Relaxed structures from a DFT study of BuPO3H2 adsorbed on bare RuO2(110)

They can include metastable forms and reference structures, such as a clean host or a free molecule. Learned potentials proposed many of the starting structures, and made any amorphous part.

A slab (4 C, 11 H, 75 O, 1 P and 36 Ru atoms, net moment 3.2 μB), relaxed in rev-vdW-DF2 with the first 36 atoms held:
127
Lattice="11.316 0 0 -4.1882 10.5124 0 0 0 33.1848" pbc="T T F"
O 0 0 5.028
O 8.732 1.752 5.028
O 6.148 3.503 5.028
O 3.564 5.256 5.028
O 0.981 7.008 5.028
O -1.603 8.76 5.028
O 2.38 0.729 6.264
Ru 4.365 0.876 6.264
Ru 10.023 0.876 6.264
O 6.351 1.023 6.264
O -0.203 2.481 6.264
Ru 1.782 2.628 6.264
Ru 7.439 2.628 6.264
O 3.768 2.775 6.264
O 8.528 4.234 6.264
Ru -0.802 4.38 6.264
Ru 4.856 4.38 6.264
O 1.184 4.526 6.264
O 5.944 5.985 6.264
Ru 2.273 6.132 6.264
Ru 7.93 6.132 6.264
O -1.4 6.279 6.264
O 3.361 7.737 6.264
Ru -0.312 7.884 6.264
Ru 5.346 7.884 6.264
O 7.331 8.031 6.264
O 0.777 9.489 6.264
Ru -2.895 9.636 6.264
Ru 2.762 9.636 6.264
O 4.747 9.783 6.264
O 0 0 7.499
O 8.732 1.752 7.499
O 6.148 3.503 7.499
O 3.564 5.256 7.499
O 0.981 7.008 7.499
O -1.603 8.76 7.499
O 4.373 0.886 8.159
O 1.786 2.635 8.16
O -0.798 4.389 8.165
O 7.933 6.139 8.163
O 5.354 7.892 8.163
O 2.769 9.644 8.158
Ru 0.008 0.006 9.448
Ru 5.666 0.007 9.373
O 1.988 0.146 9.416
O 6.756 1.62 9.437
Ru 3.077 1.76 9.376
O -0.599 1.898 9.422
O 4.17 3.373 9.437
Ru 0.494 3.509 9.376
O 8.13 3.652 9.423
O 1.589 5.124 9.436
Ru 9.213 5.268 9.385
O 5.55 5.402 9.423
O -1 6.877 9.435
Ru 0.984 7.019 9.444
Ru 6.652 7.007 9.387
O 2.966 7.156 9.418
O 7.74 8.625 9.435
Ru 4.061 8.767 9.374
O 0.381 8.91 9.416
O 5.153 10.382 9.439
Ru 8.736 1.761 9.459
Ru 6.151 3.511 9.451
Ru 3.57 5.265 9.456
Ru -1.598 8.769 9.46
O 4.369 0.878 10.598
O 1.788 2.623 10.611
O -0.813 4.376 10.591
O 7.926 6.136 10.644
O 5.351 7.882 10.6
O 2.77 9.646 10.604
O 0.033 0.021 11.378
O 8.758 1.773 11.404
O 6.162 3.53 11.386
O 3.578 5.305 11.393
O 0.998 7.059 11.37
O -1.584 8.797 11.39
Ru 4.386 0.905 12.472
Ru 1.803 2.668 12.503
Ru -0.786 4.408 12.475
O 1.178 4.553 12.539
O -1.372 6.28 12.542
Ru 5.373 7.9 12.474
Ru 2.786 9.666 12.481
O 6.354 1.036 12.599
O -0.169 2.53 12.627
O 3.782 2.784 12.584
O 8.555 4.27 12.627
O 5.986 6.021 12.64
Ru 7.967 6.162 12.576
O 3.398 7.791 12.648
O 7.328 8.045 12.594
O 0.821 9.541 12.649
O 4.762 9.777 12.613
O 2.418 0.789 12.654
Ru 10.067 0.886 12.688
Ru 7.46 2.652 12.668
Ru 4.866 4.412 12.662
Ru 2.26 6.18 12.684
Ru -0.277 7.895 12.688
Ru -2.891 9.674 12.696
O 8.747 1.748 13.745
O 3.548 5.268 13.723
O -1.578 8.789 13.729
O 0.023 0.031 13.856
O 0.987 7.019 13.857
O 6.104 3.478 13.95
H 1.779 3.409 14.435
H -0.581 4.584 14.534
O 8.162 6.278 14.586
H 6.312 3.97 14.852
H -0.357 2.155 15.306
C 1.62 3.007 15.468
H 8.795 3.217 15.466
H 2.077 2.011 15.551
C -0.645 4.27 15.618
C 0.144 2.976 15.841
P 7.995 5.411 15.853
C 9.212 4.076 16.017
O 6.633 4.792 16.034
H 2.21 3.715 16.071
H -0.181 5.129 16.131
H 8.324 7.338 16.78
H 0.068 2.724 16.914
H 9.163 3.801 17.085
O 8.384 6.407 17.059

A slab (4 C, 11 H, 75 O, 1 P and 36 Ru atoms, net moment 7.7 μB), relaxed in vdW-DF2 with the first 36 atoms held:
127
Lattice="11.6063 0 0 -4.2956 10.7821 0 0 0 34.0362" pbc="T T F"
O 0 0 5.157
O 8.956 1.797 5.157
O 6.306 3.593 5.157
O 3.655 5.391 5.157
O 1.006 7.188 5.157
O -1.644 8.985 5.157
O 2.441 0.748 6.425
Ru 4.477 0.898 6.425
Ru 10.28 0.898 6.425
O 6.514 1.049 6.425
O -0.208 2.545 6.425
Ru 1.828 2.695 6.425
Ru 7.63 2.695 6.425
O 3.865 2.846 6.425
O 8.747 4.342 6.425
Ru -0.822 4.493 6.425
Ru 4.981 4.493 6.425
O 1.214 4.642 6.425
O 6.097 6.139 6.425
Ru 2.331 6.29 6.425
Ru 8.134 6.29 6.425
O -1.436 6.44 6.425
O 3.447 7.936 6.425
Ru -0.32 8.086 6.425
Ru 5.483 8.086 6.425
O 7.519 8.237 6.425
O 0.797 9.732 6.425
Ru -2.969 9.883 6.425
Ru 2.833 9.883 6.425
O 4.869 10.034 6.425
O 0 0 7.691
O 8.956 1.797 7.691
O 6.306 3.593 7.691
O 3.655 5.391 7.691
O 1.006 7.188 7.691
O -1.644 8.985 7.691
O 4.481 0.9 8.368
O 1.83 2.696 8.368
O -0.824 4.495 8.372
O 8.133 6.291 8.374
O 5.486 8.087 8.372
O 2.836 9.886 8.367
Ru 5.806 0.001 9.619
Ru 3.153 1.798 9.619
Ru 0.504 3.594 9.615
Ru 9.447 5.397 9.629
Ru 6.818 7.182 9.632
Ru 4.16 8.986 9.617
Ru 0.003 0 9.699
O 2.035 0.147 9.668
O 6.925 1.652 9.676
Ru 8.958 1.797 9.7
O -0.615 1.942 9.669
O 4.271 3.45 9.674
Ru 6.305 3.595 9.7
O 8.337 3.741 9.673
O 1.622 5.247 9.673
Ru 3.655 5.394 9.698
O 5.691 5.537 9.672
O -1.03 7.044 9.676
Ru 1.005 7.191 9.698
O 3.039 7.336 9.667
O 7.931 8.838 9.676
Ru -1.644 8.987 9.7
O 0.39 9.133 9.668
O 5.28 10.637 9.674
O 4.479 0.897 10.882
O 1.83 2.688 10.887
O -0.828 4.487 10.868
O 8.126 6.289 10.923
O 5.485 8.084 10.88
O 2.835 9.884 10.887
O 0.009 0.004 11.68
O 8.965 1.794 11.681
O 6.306 3.599 11.682
O 3.659 5.407 11.674
O 1.015 7.206 11.677
O -1.638 8.998 11.678
Ru 4.484 0.904 12.798
Ru 1.835 2.706 12.813
Ru -0.815 4.501 12.785
Ru 5.495 8.087 12.794
Ru 2.84 9.888 12.807
O 8.772 4.353 12.944
O 1.202 4.637 12.911
Ru 8.15 6.293 12.885
O -1.428 6.42 12.907
O 2.468 0.779 12.983
Ru 10.294 0.899 13.03
O 6.503 1.036 12.958
O -0.188 2.576 12.958
Ru 7.634 2.698 13.005
O 3.86 2.829 12.951
Ru 4.98 4.502 13.016
O 6.113 6.167 12.967
Ru 2.329 6.299 13.023
O 3.474 7.964 12.978
Ru -0.319 8.088 13.027
O 7.503 8.227 12.95
O 0.82 9.764 12.983
Ru -2.965 9.886 13.037
O 4.864 10.009 12.969
O 8.96 1.793 14.141
O 3.649 5.384 14.137
O 0.015 0.014 14.169
O 6.297 3.606 14.209
O 1.002 7.186 14.155
O -1.64 8.99 14.156
H 1.673 3.292 15.04
O 8.303 6.342 15.03
H -0.701 4.575 15.071
H 6.435 4.331 15.674
H 8.936 3.282 15.913
H -0.395 2.219 15.993
C 1.534 3.192 16.13
C -0.794 4.345 16.152
P 8.157 5.496 16.279
H 2.078 2.302 16.451
C 0.043 3.089 16.491
C 9.326 4.117 16.5
O 6.709 4.878 16.485
H 2.014 4.075 16.56
H -0.392 5.229 16.656
H 8.27 7.369 17.379
H -0.044 2.909 17.568
H 9.229 3.836 17.554
O 8.4 6.425 17.574

A slab (4 C, 11 H, 75 O, 1 P and 36 Ru atoms, net moment 4.7 μB), relaxed in rev-vdW-DF2 with the first 36 atoms held:
127
Lattice="11.316 0 0 -4.1882 10.5124 0 0 0 33.1848" pbc="T T F"
O 0 0 5.028
O 8.732 1.752 5.028
O 6.148 3.503 5.028
O 3.564 5.256 5.028
O 0.981 7.008 5.028
O -1.603 8.76 5.028
O 2.38 0.729 6.264
Ru 4.365 0.876 6.264
Ru 10.023 0.876 6.264
O 6.351 1.023 6.264
O -0.203 2.481 6.264
Ru 1.782 2.628 6.264
Ru 7.439 2.628 6.264
O 3.768 2.775 6.264
O 8.528 4.234 6.264
Ru -0.802 4.38 6.264
Ru 4.856 4.38 6.264
O 1.184 4.526 6.264
O 5.944 5.985 6.264
Ru 2.273 6.132 6.264
Ru 7.93 6.132 6.264
O -1.4 6.279 6.264
O 3.361 7.737 6.264
Ru -0.312 7.884 6.264
Ru 5.346 7.884 6.264
O 7.331 8.031 6.264
O 0.777 9.489 6.264
Ru -2.895 9.636 6.264
Ru 2.762 9.636 6.264
O 4.747 9.783 6.264
O 0 0 7.499
O 8.732 1.752 7.499
O 6.148 3.503 7.499
O 3.564 5.256 7.499
O 0.981 7.008 7.499
O -1.603 8.76 7.499
O 4.364 0.874 8.158
O 1.779 2.628 8.159
O -0.802 4.379 8.163
O 7.931 6.131 8.167
O 5.349 7.882 8.165
O 2.761 9.636 8.16
O 1.983 0.139 9.43
O 6.751 1.61 9.425
Ru 3.072 1.751 9.377
O -0.606 1.892 9.43
O 4.168 3.362 9.427
Ru 0.487 3.504 9.376
O 8.127 3.643 9.428
O 1.581 5.116 9.426
Ru 3.563 5.253 9.447
Ru 9.214 5.261 9.385
O 5.546 5.394 9.428
O -1.002 6.868 9.431
Ru 6.64 7.007 9.39
O 2.96 7.146 9.426
O 7.733 8.618 9.433
Ru 4.063 8.754 9.378
O 0.378 8.898 9.427
O 5.148 10.373 9.431
Ru 1.469 10.51 9.372
Ru 0.001 0 9.453
Ru 8.729 1.752 9.457
Ru 6.147 3.501 9.452
Ru 0.98 7.007 9.455
Ru -1.603 8.759 9.453
O 4.365 0.876 10.604
O 1.78 2.625 10.605
O -0.808 4.385 10.607
O 7.941 6.12 10.633
O 5.337 7.893 10.619
O 2.765 9.632 10.597
O 11.298 0.029 11.391
O 8.721 1.763 11.394
O 6.153 3.489 11.382
O 3.552 5.248 11.373
O 0.998 6.993 11.397
O -1.579 8.762 11.383
Ru 4.37 0.876 12.478
Ru 1.778 2.63 12.481
Ru -0.813 4.394 12.489
O 5.947 5.992 12.522
Ru 5.359 7.877 12.533
O 7.338 8.053 12.51
Ru 2.767 9.633 12.476
O 2.392 0.744 12.608
O 6.341 0.992 12.637
O -0.195 2.509 12.641
O 3.749 2.751 12.632
O 1.157 4.504 12.641
Ru 7.912 6.159 12.552
O -1.422 6.275 12.624
O 3.381 7.764 12.617
O 0.793 9.507 12.616
Ru -2.904 9.664 12.626
O 4.732 9.756 12.617
Ru 10.015 0.874 12.692
Ru 7.442 2.644 12.701
O 8.544 4.275 12.652
Ru 4.856 4.386 12.674
Ru 2.297 6.124 12.694
Ru -0.293 7.872 12.659
O 0.996 7 13.742
O 8.722 1.745 13.784
O 6.128 3.496 13.778
O 3.558 5.23 13.805
O 7.115 10.483 13.816
O -1.564 8.829 13.951
O 7.735 6.365 14.612
O 5.468 7.723 14.577
H -1.969 8.371 14.717
H 7.258 9.435 15.16
P 6.748 7.312 15.338
O 7.522 8.655 15.745
H 6.227 4.526 16.04
H 4.678 5.366 15.997
C 5.567 5.187 16.625
C 6.282 6.52 16.878
H 5.094 2.479 17.047
H 3.533 3.325 17.009
H 5.64 7.229 17.426
H 7.204 6.38 17.467
C 4.437 3.156 17.614
C 5.146 4.477 17.91
H 4.135 2.641 18.537
H 6.034 4.293 18.539
H 4.482 5.136 18.496

A slab (4 C, 11 H, 75 O, 1 P and 36 Ru atoms, net moment 6.9 μB), relaxed in vdW-DF2 with the first 36 atoms held:
127
Lattice="11.6063 0 0 -4.2956 10.7821 0 0 0 34.0362" pbc="T T F"
O 0 0 5.157
O 8.956 1.797 5.157
O 6.306 3.593 5.157
O 3.655 5.391 5.157
O 1.006 7.188 5.157
O -1.644 8.985 5.157
O 2.441 0.748 6.425
Ru 4.477 0.898 6.425
Ru 10.28 0.898 6.425
O 6.514 1.049 6.425
O -0.208 2.545 6.425
Ru 1.828 2.695 6.425
Ru 7.63 2.695 6.425
O 3.865 2.846 6.425
O 8.747 4.342 6.425
Ru -0.822 4.493 6.425
Ru 4.981 4.493 6.425
O 1.214 4.642 6.425
O 6.097 6.139 6.425
Ru 2.331 6.29 6.425
Ru 8.134 6.29 6.425
O -1.436 6.44 6.425
O 3.447 7.936 6.425
Ru -0.32 8.086 6.425
Ru 5.483 8.086 6.425
O 7.519 8.237 6.425
O 0.797 9.732 6.425
Ru -2.969 9.883 6.425
Ru 2.833 9.883 6.425
O 4.869 10.034 6.425
O 0 0 7.691
O 8.956 1.797 7.691
O 6.306 3.593 7.691
O 3.655 5.391 7.691
O 1.006 7.188 7.691
O -1.644 8.985 7.691
O 4.476 0.896 8.369
O 1.825 2.694 8.369
O -0.822 4.493 8.372
O 8.134 6.291 8.379
O 5.487 8.085 8.377
O 2.831 9.883 8.37
Ru 3.151 1.795 9.623
Ru 0.5 3.595 9.62
Ru 9.45 5.398 9.633
Ru 6.811 7.188 9.639
Ru 4.168 8.978 9.626
Ru 1.507 10.78 9.617
Ru -0.002 0.003 9.693
O 2.034 0.145 9.676
O 6.922 1.649 9.667
Ru 8.954 1.798 9.699
O -0.62 1.946 9.668
O 4.273 3.445 9.669
Ru 6.306 3.591 9.694
O 8.338 3.741 9.67
O 1.622 5.243 9.666
Ru 3.656 5.388 9.692
O 5.691 5.536 9.672
O -1.029 7.043 9.677
Ru 1.007 7.185 9.694
O 3.041 7.332 9.667
O 7.929 8.838 9.681
Ru -1.643 8.985 9.705
O 0.389 9.129 9.673
O 5.276 10.636 9.67
O 4.477 0.897 10.888
O 1.825 2.693 10.889
O -0.828 4.498 10.89
O 8.148 6.276 10.917
O 5.469 8.096 10.906
O 2.836 9.878 10.881
O 11.582 0.033 11.675
O 8.949 1.804 11.678
O 6.308 3.578 11.669
O 3.647 5.378 11.663
O 1.024 7.168 11.679
O -1.623 8.991 11.686
Ru 4.478 0.891 12.806
Ru 1.821 2.695 12.808
Ru -0.833 4.504 12.812
O 7.527 8.261 12.835
Ru 2.838 9.875 12.8
O 2.445 0.758 12.944
O 6.101 6.145 12.854
Ru 8.118 6.314 12.882
Ru 5.494 8.078 12.866
O 0.813 9.739 12.948
Ru -2.997 9.916 12.948
Ru 10.264 0.899 13.044
O 6.501 1.012 12.976
O -0.2 2.575 12.985
Ru 7.633 2.703 13.029
O 3.843 2.814 12.976
O 8.765 4.378 12.988
Ru 4.983 4.492 13.001
O 1.187 4.616 12.982
Ru 2.352 6.279 13.037
O -1.448 6.437 12.959
O 3.465 7.959 12.96
Ru -0.285 8.061 12.981
O 4.849 10.007 12.965
O 6.292 3.588 14.127
O 1.035 7.171 14.121
O 8.952 1.791 14.159
O 3.656 5.37 14.153
O 7.287 10.772 14.166
O -1.607 9.048 14.29
O 7.923 6.54 14.997
O 5.652 7.923 14.965
H -1.973 8.592 15.07
P 6.917 7.465 15.741
H 7.44 9.603 15.702
O 7.71 8.805 16.219
H 6.342 4.643 16.402
H 4.808 5.494 16.369
C 5.688 5.296 16.988
H 3.629 3.43 17.346
C 6.42 6.629 17.271
H 5.173 2.571 17.374
H 5.783 7.325 17.825
C 4.524 3.241 17.946
H 7.329 6.467 17.86
C 5.252 4.561 18.27
H 4.217 2.721 18.855
H 6.13 4.354 18.892
H 4.594 5.209 18.86

A slab (72 O and 36 Ru atoms, net moment 3.3 μB), relaxed in rev-vdW-DF2 with the first 36 atoms held:
108
Lattice="11.316 0 0 -4.1882 10.5124 0 0 0 33.1848" pbc="T T F"
O 0 0 5.028
O 8.732 1.752 5.028
O 6.148 3.503 5.028
O 3.564 5.256 5.028
O 0.981 7.008 5.028
O -1.603 8.76 5.028
O 2.38 0.729 6.264
Ru 4.365 0.876 6.264
Ru 10.023 0.876 6.264
O 6.351 1.023 6.264
O -0.203 2.481 6.264
Ru 1.782 2.628 6.264
Ru 7.439 2.628 6.264
O 3.768 2.775 6.264
O 8.528 4.234 6.264
Ru -0.802 4.38 6.264
Ru 4.856 4.38 6.264
O 1.184 4.526 6.264
O 5.944 5.985 6.264
Ru 2.273 6.132 6.264
Ru 7.93 6.132 6.264
O -1.4 6.279 6.264
O 3.361 7.737 6.264
Ru -0.312 7.884 6.264
Ru 5.346 7.884 6.264
O 7.331 8.031 6.264
O 0.777 9.489 6.264
Ru -2.895 9.636 6.264
Ru 2.762 9.636 6.264
O 4.747 9.783 6.264
O 0 0 7.499
O 8.732 1.752 7.499
O 6.148 3.503 7.499
O 3.564 5.256 7.499
O 0.981 7.008 7.499
O -1.603 8.76 7.499
O 4.367 0.875 8.158
O 1.782 2.628 8.158
O -0.802 4.38 8.158
O 7.93 6.132 8.158
O 5.346 7.884 8.158
O 2.762 9.636 8.158
Ru 5.658 0 9.374
O 1.981 0.139 9.43
O 6.752 1.613 9.432
Ru 3.074 1.752 9.373
O -0.604 1.891 9.43
O 4.168 3.365 9.43
Ru 0.49 3.504 9.373
O 8.128 3.643 9.432
O 1.584 5.117 9.431
Ru -2.094 5.256 9.374
O 5.545 5.395 9.43
O -1 6.869 9.431
Ru 6.638 7.008 9.373
O 2.96 7.147 9.431
O 7.732 8.621 9.43
Ru 4.054 8.76 9.373
O 0.376 8.899 9.432
O 5.147 10.373 9.43
Ru 0 0 9.456
Ru 8.732 1.752 9.459
Ru 6.148 3.504 9.458
Ru 3.564 5.256 9.457
Ru 0.98 7.008 9.458
Ru -1.604 8.76 9.459
O 4.366 0.875 10.601
O 1.782 2.628 10.601
O -0.802 4.38 10.601
O 7.93 6.132 10.601
O 5.346 7.884 10.601
O 2.763 9.636 10.601
O 0 0 11.388
O 8.731 1.753 11.392
O 6.152 3.501 11.391
O 3.564 5.256 11.388
O 0.976 7.01 11.391
O -1.603 8.759 11.392
Ru 4.366 0.876 12.479
Ru 1.782 2.628 12.477
Ru -0.802 4.38 12.479
Ru 7.93 6.132 12.479
Ru 5.346 7.884 12.477
Ru 2.763 9.636 12.479
O 2.396 0.753 12.628
O 6.335 0.999 12.627
O -0.187 2.505 12.628
O 3.751 2.752 12.624
O 8.544 4.257 12.627
O 1.168 4.503 12.625
O 5.96 6.009 12.625
O -1.416 6.255 12.627
O 3.377 7.76 12.625
O 7.315 8.007 12.628
O 0.794 9.513 12.627
O 4.732 9.759 12.628
Ru 10.027 0.874 12.704
Ru 7.438 2.629 12.698
Ru 4.853 4.382 12.7
Ru 2.275 6.13 12.7
Ru -0.31 7.883 12.698
Ru -2.899 9.638 12.703
O 0 0 13.805
O 8.734 1.751 13.786
O 6.146 3.505 13.791
O 3.564 5.256 13.803
O 0.983 7.006 13.792
O -1.605 8.761 13.785
